Relaxed structures from a DFT study of a Si dangling bond (backed by two Si and one O) near the interface of HfO2/SiO2 on Si(001)

They can include metastable forms and reference structures, such as a clean host or a free molecule. Learned potentials proposed many of the starting structures, and made any amorphous part.

A reaction's end (H5Hf33O130SSi122, net moment 1 μB), relaxed in r2SCAN:
291
Lattice="10.8885 0 0 0 10.8885 0 1.0762 -0.3654 37.9438" pbc="T T T"
O 2.861 2.726 0.122
O 8.326 8.107 0.178
Si 4.04 3.852 0.277
Si 9.468 9.265 0.254
Si 1.599 1.731 0.406
Si 2.011 7.046 0.366
Si 4.11 9.383 0.409
Si 7.207 6.968 0.486
Si 7.517 1.795 0.558
Si 9.188 3.575 0.595
Si 0.249 8.144 1.533
Si 2.832 0.048 1.603
Si 5.681 2.777 1.643
Si 8.49 0.015 1.704
Si 3.035 5.459 1.71
Si 5.641 8.191 1.734
Si 0.109 2.761 1.843
Si 8.314 5.381 1.787
Si 4.278 1.374 2.967
Si 9.791 6.79 2.989
Si 1.537 9.527 2.991
Si 7.042 9.568 3.039
Si 1.568 4.153 3.061
Si 4.35 6.8 3.12
Si 9.791 1.29 3.184
Si 6.933 4.099 3.151
Si 5.636 0.022 4.375
Si 2.935 2.734 4.369
Si 8.356 2.7 4.432
Si 0.221 5.483 4.431
Si 2.92 8.185 4.378
Si 8.411 8.162 4.362
Si 5.652 5.463 4.528
Si 0.264 10.832 4.486
Si 1.614 1.367 5.783
Si 6.989 1.357 5.776
Si 4.257 4.076 5.797
Si 9.741 4.085 5.768
Si 1.577 6.837 5.773
Si 7.065 6.831 5.8
Si 4.294 9.538 5.757
Si 9.743 9.492 5.791
Si 8.368 -0.01 7.108
Si 0.22 2.722 7.126
Si 5.643 2.723 7.13
Si 2.916 5.467 7.13
Si 5.67 8.187 7.132
Si 2.959 0.012 7.153
Si 8.4 5.441 7.155
Si 0.213 8.146 7.152
Si 4.322 1.375 8.518
Si 9.723 1.354 8.472
Si 1.566 4.11 8.487
Si 7.006 4.075 8.49
Si 4.302 6.806 8.487
Si 9.751 6.798 8.531
Si 1.581 9.512 8.485
Si 7.035 9.541 8.503
Si 11.064 -0.044 9.802
Si 8.351 2.7 9.842
Si 2.96 2.78 9.823
Si 5.657 5.442 9.845
Si 2.962 8.177 9.85
Si 5.698 0.02 9.86
Si 11.1 5.434 9.878
Si 8.377 8.166 9.868
Si 1.577 1.346 11.038
Si 9.685 4.076 11.189
Si 1.591 6.815 11.207
Si 6.995 6.808 11.214
Si 4.365 9.53 11.196
Si 7.032 1.351 11.281
Si 4.33 4.101 11.257
Si 9.716 9.528 11.254
Si 2.979 0.082 12.381
Si 11.048 2.595 12.361
Si 5.682 2.734 12.634
Si 8.334 5.442 12.553
Si 2.989 5.526 12.58
Si 5.697 8.188 12.603
Si 11.126 8.174 12.564
Si 8.339 -0.059 12.671
Si 1.564 3.956 13.593
Si 1.676 9.621 13.742
Si 4.287 1.322 13.907
Si 9.784 1.306 13.904
Si 9.702 6.838 13.905
Si 7.004 4.12 14.025
Si 4.273 6.962 14.035
Si 7.024 9.466 14.136
Si 10.853 5.054 14.805
Si 2.622 2.489 15.035
Si 0.547 0.186 15.149
Si 8.705 2.932 15.154
H 1.905 6.821 15.172
Si 3.329 8.872 15.212
Si 5.148 10.441 15.201
Si 5.842 5.771 15.296
Si 8.227 7.838 15.46
O 1.56 1.39 15.612
O 9.857 4.052 15.64
O 7.058 6.749 15.79
H 2.471 5.214 16.103
S 1.453 6.105 16.236
O 3.018 3.335 16.39
O 8.181 2.172 16.507
H 5.426 -0.015 16.602
O 11.18 10.273 16.569
O 5.069 5.41 16.701
O 2.547 8.795 16.705
O 8.91 8.099 16.945
Si 1.28 9.412 17.542
O 6.467 3.562 17.846
Si 7.844 2.72 17.99
Si 2.581 3.35 17.957
O 10.042 5.92 17.981
O 1.059 3.98 18.064
Si 5.302 4.651 18.102
Si 9.787 7.518 18.186
O 11.233 8.252 18.19
O 9.207 3.482 18.482
O 2.674 1.874 18.559
O 3.813 4.198 18.614
Si 10.482 4.495 18.649
O 1.901 10.271 18.76
O 7.419 1.533 18.976
O 5.93 5.568 19.28
Si 2.051 0.778 19.561
O 9.015 7.753 19.62
O 0.57 1.351 19.924
O 6.664 10.093 19.985
O 10.716 4.741 20.215
Si 7.526 0.57 20.257
O 9.129 0.297 20.419
Si 6.376 5.203 20.799
O 2.933 0.608 20.895
Si 10.377 1.069 21.068
O 7.823 4.55 21.071
Si 9.196 8.011 21.217
Hf 5.99 8.823 21.315
O 5.274 4.173 21.436
O 6.375 6.681 21.492
O 10.364 8.976 21.577
O 7.081 1.225 21.657
O 3.246 5.777 21.661
Hf 9.708 4.487 21.836
O 10.01 2.444 21.919
O 4.137 8.252 21.872
O 7.854 8.588 22.044
O 9.318 6.6 22.069
O 1.54 7.714 22.15
O 2.844 3.163 22.177
Si 3.881 4.386 22.197
O 11.02 0.301 22.344
Si 3.005 7.205 22.367
O 5.384 10.3 22.579
Hf 3.144 1.056 22.811
O 11.287 4.837 23.143
Hf 0.682 9.253 23.125
Hf 7.576 6.658 23.324
O 2.573 9.973 23.291
Hf 6.571 0.868 23.544
O 4.901 1.985 23.591
O 1.576 1.832 23.737
O 6.464 5.032 23.813
O 3.832 4.626 23.852
O 8.853 4.882 23.941
Hf 10.423 1.556 23.973
O 8.398 1.998 24.015
O 3.341 7.23 24.042
O 5.875 7.639 24.027
Hf 4.429 9.213 24.125
Hf 1.837 3.848 24.177
Hf 10.422 6.05 24.735
O 11.453 7.845 24.658
O 10.628 10.614 24.736
O 8.721 7.467 24.782
O 6.21 10.165 24.895
Hf 7.494 3.627 25.011
Hf 5.036 5.946 24.982
O 3.707 0.36 25.051
O 10.991 3.097 25.261
O 1.373 5.5 25.466
O 6.573 1.689 25.553
Hf 4.538 2.219 25.733
O 2.71 3.028 25.898
O 5.581 4.032 25.922
Hf 2.15 7.334 26.008
O 3.71 8.791 26.027
O 6.693 6.288 26.32
O 3.754 6.042 26.503
O 8.593 9.783 26.52
O 9.781 6.009 26.607
Hf 6.808 -0.232 26.762
O 1.447 0.79 26.844
Hf 8.291 7.601 26.783
Hf 10.512 10.432 26.792
O 7.989 3.773 26.902
O 1.274 9.133 26.866
Hf 3.01 10.489 26.905
O 9.915 1.466 27.027
Hf 0.932 2.729 27.161
O 4.685 0.895 27.351
O 6.488 8.826 27.556
Hf 6.503 4.929 27.89
O 9.966 7.96 28.017
O 1.941 6.919 28.068
O 7.261 1.145 28.192
O 10.382 3.928 28.2
O 2.235 3.804 28.316
Hf 8.869 2.508 28.377
O 4.901 3.672 28.438
Hf 3.37 5.485 28.49
O 8.014 6.188 28.545
Hf 9.946 5.867 28.752
O 5.218 6.397 28.844
O 2.763 9.737 28.864
O 10.613 10.347 28.872
Hf 0.827 8.524 28.977
Hf 5.593 1.89 29.207
O 0.919 1.88 29.341
O 7.293 3.485 29.4
Hf 5.758 8.338 29.389
O 5.405 10.497 29.658
O 3.721 1.519 29.892
O 11.063 6.947 30.108
Hf 2.35 2.982 30.2
O 9.274 1.894 30.268
O 2.903 5.122 30.376
O 7.373 8.211 30.367
Hf 3.6 10.375 30.52
Hf 10.894 0.503 30.584
O 9.531 4.679 30.736
O 4.395 8.482 30.884
O 0.912 9.373 30.883
O 5.844 2.516 31.234
Hf 7.922 3.258 31.395
O 1.936 0.87 31.599
O 1.048 3.7 31.648
Si 7.704 8.412 31.937
Si 10.569 4.516 31.956
O 3.495 3.39 32.067
O 7.064 4.939 32.071
Hf 11.158 7.879 32.142
O 9.166 7.851 32.195
O 9.873 0.103 32.271
O 2.388 7.222 32.253
O 7.456 9.961 32.305
Si 4.824 2.607 32.511
Hf 2.509 5.195 32.46
O 7.8 1.715 32.619
O 11.229 5.826 32.619
O 3.198 9.846 32.692
O 6.494 7.6 32.755
Si 8.4 0.256 32.917
O 4.251 1.121 32.871
O 4.716 5.953 32.939
Si 2.736 0.484 32.989
Hf 4.047 7.962 32.959
O 9.75 3.602 33.057
Si 6.367 5.946 33.092
O 5.435 3.319 33.844
O 11.185 8.729 33.928
O 1.914 0.785 34.309
O 2.431 5.207 34.418
O 8.254 0.073 34.539
O 7.177 5.842 34.503
Si 9.973 3.445 34.722
O 3.405 7.624 34.811
O 11.499 2.889 35.058
O 8.776 2.517 35.245
O 9.247 7.472 35.233
O 3.478 2.544 35.317
O 9.63 4.92 35.271
Si 1.947 1.962 35.438
Si 5.105 2.8 35.374
Si 2.433 6.459 35.441
Si 10.744 8.144 35.36
O 6.19 1.571 35.514
Si 8.476 6.065 35.47
Si 7.803 1.246 35.556
O 11.812 6.984 35.72
O 5.435 3.807 36.613
O 10.801 9.226 36.599
O 1.857 1.271 36.9
O 2.862 5.89 36.901
O 7.858 5.994 36.969
O 8.155 0.785 37.052
H 5.836 9.59 37.142
H 10.746 3.631 37.206
O 4.106 7.882 37.87

A reaction's end (H5Hf33O130SSi122, net moment 1 μB), relaxed in r2SCAN:
291
Lattice="10.8885 0 0 0 10.8885 0 1.0762 -0.3654 37.9438" pbc="T T T"
O 2.86 2.728 0.124
O 8.323 8.111 0.178
Si 9.466 9.268 0.244
Si 4.038 3.854 0.269
Si 1.596 1.732 0.399
Si 2.008 7.045 0.354
Si 4.108 9.384 0.392
Si 7.516 1.797 0.546
Si 7.205 6.97 0.477
Si 9.188 3.576 0.582
Si 0.248 8.145 1.518
Si 2.831 0.047 1.589
Si 5.68 2.778 1.631
Si 8.489 0.018 1.693
Si 3.033 5.462 1.7
Si 5.637 8.194 1.721
Si 0.105 2.762 1.834
Si 8.313 5.381 1.774
Si 4.277 1.373 2.951
Si 1.565 4.155 3.047
Si 9.791 6.791 2.972
Si 1.535 9.526 2.975
Si 7.039 9.571 3.024
Si 6.933 4.099 3.138
Si 4.348 6.801 3.106
Si 9.788 1.291 3.174
Si 8.409 8.162 4.343
Si 5.634 0.024 4.361
Si 2.933 2.734 4.35
Si 8.353 2.701 4.421
Si 0.217 5.484 4.416
Si 2.917 8.185 4.365
Si 5.649 5.463 4.511
Si 0.262 10.83 4.47
Si 4.29 9.54 5.742
Si 1.611 1.367 5.761
Si 6.985 1.356 5.763
Si 4.256 4.074 5.778
Si 9.736 4.087 5.755
Si 1.574 6.835 5.757
Si 7.063 6.833 5.778
Si 9.739 9.491 5.772
Si 2.956 0.019 7.136
Si 8.364 -0.012 7.095
Si 0.217 2.718 7.106
Si 5.639 2.724 7.12
Si 8.39 5.444 7.142
Si 2.915 5.462 7.113
Si 0.21 8.146 7.134
Si 5.67 8.188 7.113
Si 4.32 1.376 8.511
Si 9.722 1.352 8.453
Si 1.568 4.096 8.467
Si 6.998 4.075 8.482
Si 4.306 6.802 8.461
Si 9.744 6.802 8.512
Si 1.575 9.518 8.461
Si 7.032 9.539 8.491
Si 11.059 -0.044 9.794
Si 8.349 2.697 9.832
Si 2.957 2.778 9.832
Si 5.645 5.443 9.849
Si 11.095 5.42 9.846
Si 2.969 8.181 9.815
Si 5.696 0.02 9.858
Si 8.376 8.17 9.864
Si 1.575 1.333 11.04
Si 1.57 6.834 11.138
Si 9.691 4.066 11.178
Si 7.001 6.802 11.206
Si 4.361 9.524 11.189
Si 7.022 1.363 11.277
Si 4.309 4.116 11.268
Si 9.707 9.541 11.254
Si 2.968 0.058 12.408
Si 11.057 2.589 12.38
Si 11.116 8.161 12.545
Si 8.343 5.442 12.562
Si 5.713 8.181 12.614
Si 8.334 -0.038 12.685
Si 5.676 2.741 12.65
Si 2.879 5.611 12.705
H 1.874 6.539 13.553
Si 1.552 3.918 13.651
Si 1.687 9.555 13.759
Si 4.311 1.29 13.916
Si 9.803 1.3 13.93
Si 9.757 6.781 13.904
Si 7.037 4.102 14.034
Si 4.327 6.951 14.078
Si 7.043 9.46 14.148
Si 10.982 5.109 14.968
Si 2.644 2.447 15.069
Si 0.566 0.134 15.169
Si 8.761 2.953 15.198
Si 5.153 10.408 15.234
Si 5.897 5.758 15.321
Si 3.329 8.809 15.264
Si 8.289 7.815 15.465
O 1.595 1.323 15.619
O 9.889 4.073 15.68
O 7.119 6.729 15.807
H 2.544 5.405 15.961
S 1.484 6.195 16.199
O 3.041 3.278 16.414
O 8.204 2.183 16.528
H 5.443 -0.008 16.619
O 11.19 10.232 16.586
O 5.106 5.407 16.709
O 2.612 8.858 16.772
O 8.964 8.094 16.944
Si 1.299 9.401 17.584
O 6.466 3.549 17.861
Si 7.851 2.72 18.015
Si 2.584 3.344 17.972
O 10.036 5.905 18.003
O 1.044 3.879 18.129
Si 5.305 4.644 18.116
Si 9.819 7.503 18.204
O 11.258 8.244 18.241
O 9.203 3.481 18.525
O 2.726 1.87 18.593
O 3.812 4.212 18.619
Si 10.498 4.482 18.663
O 1.885 10.282 18.801
O 7.419 1.521 18.982
O 5.94 5.562 19.29
Si 2.068 0.791 19.585
O 9.022 7.752 19.627
O 0.591 1.378 19.949
O 6.679 10.085 19.993
O 10.721 4.757 20.231
Si 7.54 0.563 20.265
O 9.146 0.304 20.419
Si 6.375 5.201 20.811
O 2.944 0.603 20.922
Si 10.389 1.079 21.076
O 7.821 4.553 21.096
Si 9.199 8.01 21.223
Hf 5.993 8.822 21.321
O 5.271 4.171 21.445
O 6.368 6.68 21.502
O 10.359 8.981 21.589
O 7.095 1.214 21.666
O 3.246 5.779 21.671
Hf 9.713 4.491 21.839
O 10.011 2.447 21.935
O 4.138 8.255 21.891
O 9.323 6.603 22.082
O 7.854 8.583 22.05
O 2.84 3.165 22.192
Si 3.879 4.387 22.206
O 1.539 7.718 22.158
O 11.026 0.306 22.352
Si 3.003 7.207 22.375
O 5.389 10.298 22.586
Hf 3.144 1.058 22.831
Hf 0.682 9.257 23.131
O 11.287 4.842 23.155
Hf 7.577 6.655 23.328
O 2.573 9.973 23.308
Hf 6.573 0.868 23.551
O 4.906 1.989 23.6
O 1.574 1.835 23.754
O 6.462 5.031 23.821
O 3.832 4.627 23.862
Hf 10.421 1.56 23.977
O 8.396 2.001 24.026
O 8.852 4.885 23.955
O 5.875 7.637 24.036
O 3.338 7.229 24.052
Hf 4.431 9.21 24.127
Hf 1.836 3.851 24.184
Hf 10.421 6.053 24.74
O 11.452 7.848 24.666
O 10.622 10.616 24.741
O 8.718 7.469 24.789
O 6.21 10.165 24.901
Hf 7.495 3.629 25.017
Hf 5.035 5.948 24.987
O 3.709 0.367 25.059
O 10.987 3.102 25.269
O 1.371 5.502 25.478
O 6.573 1.688 25.565
Hf 4.539 2.223 25.74
O 2.71 3.03 25.908
O 5.583 4.035 25.932
Hf 2.149 7.337 26.011
O 3.71 8.795 26.032
O 6.691 6.29 26.328
O 3.753 6.044 26.511
O 8.591 9.784 26.528
O 9.777 6.01 26.613
Hf 6.807 -0.231 26.766
O 1.444 0.792 26.849
Hf 8.288 7.602 26.786
Hf 10.51 10.433 26.793
O 7.988 3.774 26.91
O 1.272 9.136 26.871
Hf 3.009 10.492 26.906
O 9.913 1.467 27.032
Hf 0.929 2.731 27.161
O 4.683 0.898 27.36
O 6.484 8.827 27.56
Hf 6.5 4.929 27.894
O 9.964 7.961 28.022
O 1.939 6.922 28.073
O 7.26 1.143 28.201
O 10.38 3.928 28.207
O 2.23 3.807 28.322
Hf 8.867 2.509 28.379
O 4.896 3.671 28.445
Hf 3.367 5.487 28.491
O 8.012 6.187 28.552
Hf 9.943 5.868 28.752
O 5.214 6.397 28.851
O 2.762 9.737 28.866
O 10.61 10.349 28.876
Hf 0.825 8.526 28.977
Hf 5.59 1.889 29.208
O 0.917 1.88 29.347
O 7.289 3.483 29.405
Hf 5.755 8.337 29.39
O 5.401 10.495 29.663
O 3.719 1.518 29.898
O 11.06 6.949 30.113
Hf 2.348 2.982 30.2
O 9.271 1.896 30.274
O 2.902 5.123 30.38
O 7.37 8.211 30.368
Hf 3.596 10.374 30.52
Hf 10.891 0.504 30.585
O 9.526 4.679 30.74
O 4.391 8.48 30.887
O 0.914 9.374 30.885
O 5.841 2.513 31.238
Hf 7.919 3.256 31.394
O 1.934 0.869 31.604
O 1.045 3.701 31.65
Si 7.7 8.414 31.936
Si 10.566 4.516 31.956
O 3.491 3.389 32.071
O 7.061 4.939 32.07
Hf 11.154 7.878 32.135
O 9.162 7.854 32.199
O 9.87 0.101 32.273
O 2.384 7.222 32.255
O 7.449 9.962 32.304
Si 4.82 2.607 32.511
Hf 2.503 5.195 32.456
O 7.797 1.717 32.625
O 11.224 5.826 32.621
O 3.198 9.846 32.697
O 6.49 7.6 32.755
Si 8.396 0.255 32.915
O 4.249 1.124 32.882
O 4.713 5.953 32.94
Si 2.735 0.484 32.99
Hf 4.044 7.962 32.955
O 9.748 3.6 33.059
Si 6.363 5.947 33.088
O 5.432 3.322 33.843
O 11.187 8.727 33.925
O 1.912 0.783 34.311
O 2.425 5.204 34.416
O 8.25 0.07 34.538
O 7.174 5.841 34.501
Si 9.97 3.444 34.719
O 3.401 7.624 34.812
O 11.496 2.889 35.059
O 8.775 2.516 35.25
O 9.246 7.471 35.232
O 3.475 2.545 35.321
O 9.627 4.919 35.273
Si 1.944 1.963 35.434
Si 5.102 2.801 35.369
Si 2.429 6.458 35.434
Si 10.743 8.143 35.353
Si 7.8 1.246 35.55
O 6.186 1.573 35.516
Si 8.473 6.064 35.463
O 11.81 6.985 35.725
O 5.432 3.81 36.609
O 10.796 9.229 36.592
O 1.853 1.272 36.898
O 2.859 5.885 36.895
O 8.149 0.78 37.047
O 7.853 5.996 36.963
H 5.834 9.589 37.125
H 10.753 3.636 37.199
O 4.103 7.881 37.861

A reaction's end (H5Hf33O130SSi122, net moment 1 μB), relaxed in r2SCAN:
291
Lattice="10.8885 0 0 0 10.8885 0 1.0762 -0.3654 37.9438" pbc="T T T"
O 2.86 2.725 0.123
O 8.325 8.106 0.179
Si 4.038 3.85 0.278
Si 9.466 9.264 0.255
Si 1.597 1.73 0.406
Si 2.008 7.044 0.367
Si 4.108 9.381 0.408
Si 7.206 6.967 0.486
Si 7.515 1.794 0.558
Si 9.187 3.573 0.594
Si 0.247 8.143 1.533
Si 2.83 0.046 1.602
Si 5.679 2.775 1.644
Si 8.488 0.014 1.704
Si 3.033 5.458 1.71
Si 5.638 8.19 1.734
Si 0.107 2.759 1.843
Si 8.312 5.38 1.787
Si 4.276 1.372 2.967
Si 9.789 6.788 2.989
Si 1.535 9.526 2.991
Si 7.04 9.567 3.039
Si 1.566 4.151 3.061
Si 4.348 6.798 3.12
Si 9.789 1.288 3.185
Si 6.931 4.098 3.151
Si 5.634 0.02 4.374
Si 2.933 2.732 4.369
Si 8.354 2.698 4.432
Si 0.219 5.481 4.43
Si 2.918 8.183 4.378
Si 8.409 8.16 4.362
Si 5.649 5.46 4.528
Si 0.261 10.83 4.487
Si 1.612 1.365 5.783
Si 6.986 1.354 5.775
Si 4.255 4.074 5.797
Si 9.739 4.082 5.767
Si 1.574 6.835 5.772
Si 7.064 6.829 5.799
Si 4.291 9.536 5.757
Si 9.74 9.49 5.791
Si 8.365 -0.012 7.108
Si 0.217 2.72 7.126
Si 5.64 2.721 7.13
Si 2.913 5.465 7.129
Si 5.667 8.185 7.131
Si 2.958 0.01 7.152
Si 8.398 5.439 7.154
Si 0.211 8.144 7.152
Si 4.319 1.373 8.519
Si 9.72 1.351 8.471
Si 1.563 4.108 8.487
Si 7.004 4.072 8.489
Si 4.298 6.805 8.485
Si 9.748 6.796 8.53
Si 1.579 9.511 8.484
Si 7.031 9.539 8.503
Si 11.062 -0.045 9.802
Si 8.348 2.696 9.841
Si 2.957 2.777 9.824
Si 5.653 5.439 9.842
Si 2.961 8.177 9.849
Si 5.695 0.018 9.862
Si 11.098 5.432 9.878
Si 8.374 8.164 9.866
Si 1.574 1.344 11.04
Si 9.681 4.073 11.187
Si 1.591 6.815 11.203
Si 6.99 6.805 11.208
Si 4.359 9.532 11.2
Si 7.031 1.348 11.283
Si 4.332 4.096 11.256
Si 9.714 9.525 11.253
Si 2.975 0.086 12.39
Si 11.044 2.595 12.362
Si 8.323 5.437 12.546
Si 5.68 2.729 12.639
Si 2.988 5.522 12.572
Si 5.696 8.189 12.6
Si 11.125 8.171 12.561
Si 8.338 -0.063 12.672
Si 1.569 3.952 13.589
Si 1.671 9.617 13.743
Si 4.284 1.324 13.919
Si 9.781 1.304 13.906
Si 9.696 6.83 13.887
Si 7.002 4.116 14.027
Si 4.279 6.956 14.033
Si 7.024 9.462 14.141
Si 10.855 5.054 14.791
Si 2.623 2.505 15.046
Si 0.55 0.191 15.15
Si 8.705 2.932 15.156
Si 3.324 8.863 15.203
Si 5.143 10.434 15.206
Si 5.845 5.768 15.302
H 2.374 6.284 15.262
Si 8.237 7.83 15.456
O 1.562 1.394 15.606
O 9.862 4.051 15.63
O 7.067 6.745 15.789
H 0.984 7.244 16.244
S 1.471 5.997 16.253
O 2.988 3.362 16.393
O 8.184 2.181 16.515
H 5.424 -0.027 16.607
O 11.191 10.291 16.581
O 5.076 5.423 16.709
O 2.531 8.773 16.697
O 8.932 8.083 16.941
Si 1.295 9.437 17.552
O 6.438 3.547 17.844
O 10.129 5.926 17.948
Si 7.828 2.73 17.993
Si 2.577 3.354 17.961
O 1.032 3.887 18.136
Si 5.289 4.653 18.106
Si 9.808 7.512 18.187
O 11.246 8.268 18.192
O 9.172 3.524 18.489
O 2.719 1.871 18.559
O 3.801 4.214 18.623
Si 10.483 4.487 18.662
O 1.939 10.277 18.763
O 7.423 1.539 18.983
O 5.937 5.56 19.283
Si 2.084 0.789 19.564
O 9.034 7.722 19.619
O 0.595 1.345 19.926
O 6.678 10.091 19.984
O 10.687 4.776 20.224
Si 7.54 0.568 20.257
O 9.146 0.299 20.405
Si 6.371 5.202 20.806
O 2.956 0.611 20.902
Si 10.393 1.067 21.062
O 7.816 4.551 21.094
Si 9.205 8.001 21.218
Hf 5.994 8.826 21.315
O 5.27 4.172 21.441
O 6.37 6.682 21.495
O 10.368 8.975 21.569
O 7.101 1.214 21.662
O 3.246 5.779 21.664
Hf 9.701 4.482 21.848
O 10.021 2.442 21.912
O 4.14 8.255 21.875
O 7.86 8.583 22.036
O 9.324 6.6 22.083
O 1.543 7.717 22.149
O 2.84 3.164 22.185
Si 3.878 4.387 22.202
O 11.026 0.299 22.343
Si 3.008 7.208 22.369
O 5.391 10.299 22.581
Hf 3.148 1.059 22.82
O 11.285 4.835 23.15
Hf 0.684 9.253 23.123
Hf 7.575 6.658 23.326
O 2.574 9.973 23.294
Hf 6.577 0.869 23.548
O 4.907 1.987 23.593
O 1.576 1.832 23.742
O 6.463 5.033 23.817
O 3.83 4.628 23.857
O 8.852 4.884 23.948
Hf 10.425 1.556 23.972
O 8.401 2.005 24.015
O 3.342 7.232 24.044
O 5.876 7.64 24.03
Hf 4.432 9.214 24.126
Hf 1.836 3.849 24.182
Hf 10.421 6.054 24.736
O 11.454 7.848 24.657
O 10.625 10.615 24.736
O 8.718 7.469 24.785
O 6.212 10.167 24.898
Hf 7.494 3.629 25.016
Hf 5.036 5.948 24.985
O 3.709 0.363 25.052
O 10.99 3.095 25.265
O 1.372 5.502 25.47
O 6.577 1.69 25.557
Hf 4.54 2.22 25.736
O 2.711 3.027 25.902
O 5.581 4.034 25.926
Hf 2.15 7.336 26.01
O 3.711 8.794 26.028
O 6.692 6.289 26.323
O 3.753 6.044 26.506
O 8.593 9.784 26.524
O 9.78 6.012 26.608
Hf 6.808 -0.231 26.766
O 1.447 0.79 26.844
Hf 8.289 7.603 26.785
Hf 10.512 10.433 26.793
O 7.989 3.775 26.907
O 1.273 9.135 26.867
Hf 3.01 10.49 26.906
O 9.915 1.467 27.032
Hf 0.931 2.729 27.164
O 4.686 0.896 27.352
O 6.486 8.828 27.559
Hf 6.502 4.93 27.894
O 9.966 7.961 28.019
O 1.94 6.921 28.069
O 7.26 1.146 28.196
O 10.381 3.929 28.202
O 2.234 3.806 28.318
Hf 8.869 2.51 28.38
O 4.9 3.672 28.442
Hf 3.369 5.487 28.492
O 8.014 6.19 28.548
Hf 9.946 5.869 28.753
O 5.216 6.398 28.847
O 2.763 9.738 28.864
O 10.613 10.348 28.873
Hf 0.826 8.526 28.978
Hf 5.592 1.891 29.21
O 0.918 1.881 29.342
O 7.292 3.486 29.404
Hf 5.756 8.339 29.391
O 5.403 10.498 29.661
O 3.72 1.521 29.893
O 11.063 6.949 30.11
Hf 2.349 2.984 30.201
O 9.274 1.896 30.271
O 2.902 5.124 30.378
O 7.371 8.212 30.369
Hf 3.598 10.376 30.521
Hf 10.893 0.504 30.586
O 9.53 4.681 30.737
O 4.393 8.483 30.885
O 0.913 9.374 30.884
O 5.842 2.516 31.237
Hf 7.922 3.259 31.398
O 1.935 0.871 31.6
O 1.046 3.702 31.65
Si 7.702 8.414 31.938
Si 10.568 4.518 31.957
O 3.494 3.392 32.068
O 7.062 4.941 32.072
Hf 11.157 7.881 32.142
O 9.165 7.853 32.196
O 9.872 0.103 32.272
O 2.387 7.224 32.255
O 7.454 9.962 32.306
Si 4.822 2.609 32.513
Hf 2.507 5.196 32.461
O 7.799 1.716 32.621
O 11.228 5.827 32.62
O 3.197 9.848 32.693
O 6.492 7.601 32.756
Si 8.399 0.256 32.918
O 4.25 1.123 32.873
O 4.714 5.955 32.94
Si 2.735 0.486 32.99
Hf 4.045 7.964 32.961
O 9.748 3.603 33.057
Si 6.365 5.948 33.092
O 5.433 3.321 33.845
O 11.184 8.73 33.929
O 1.912 0.786 34.309
O 2.429 5.207 34.418
O 8.253 0.073 34.54
O 7.174 5.843 34.504
Si 9.971 3.446 34.722
O 3.402 7.625 34.813
O 11.497 2.89 35.058
O 8.774 2.518 35.245
O 9.245 7.473 35.233
O 3.476 2.545 35.318
O 9.627 4.921 35.272
Si 1.945 1.963 35.439
Si 5.104 2.801 35.374
Si 2.43 6.459 35.441
Si 10.741 8.144 35.361
O 6.188 1.571 35.514
Si 8.474 6.066 35.47
Si 7.801 1.247 35.556
O 11.809 6.984 35.72
O 5.433 3.807 36.614
O 10.799 9.226 36.6
O 1.855 1.272 36.9
O 2.858 5.89 36.901
O 7.855 5.994 36.969
O 8.152 0.785 37.052
H 5.834 9.588 37.141
H 10.744 3.629 37.206
O 4.104 7.88 37.871
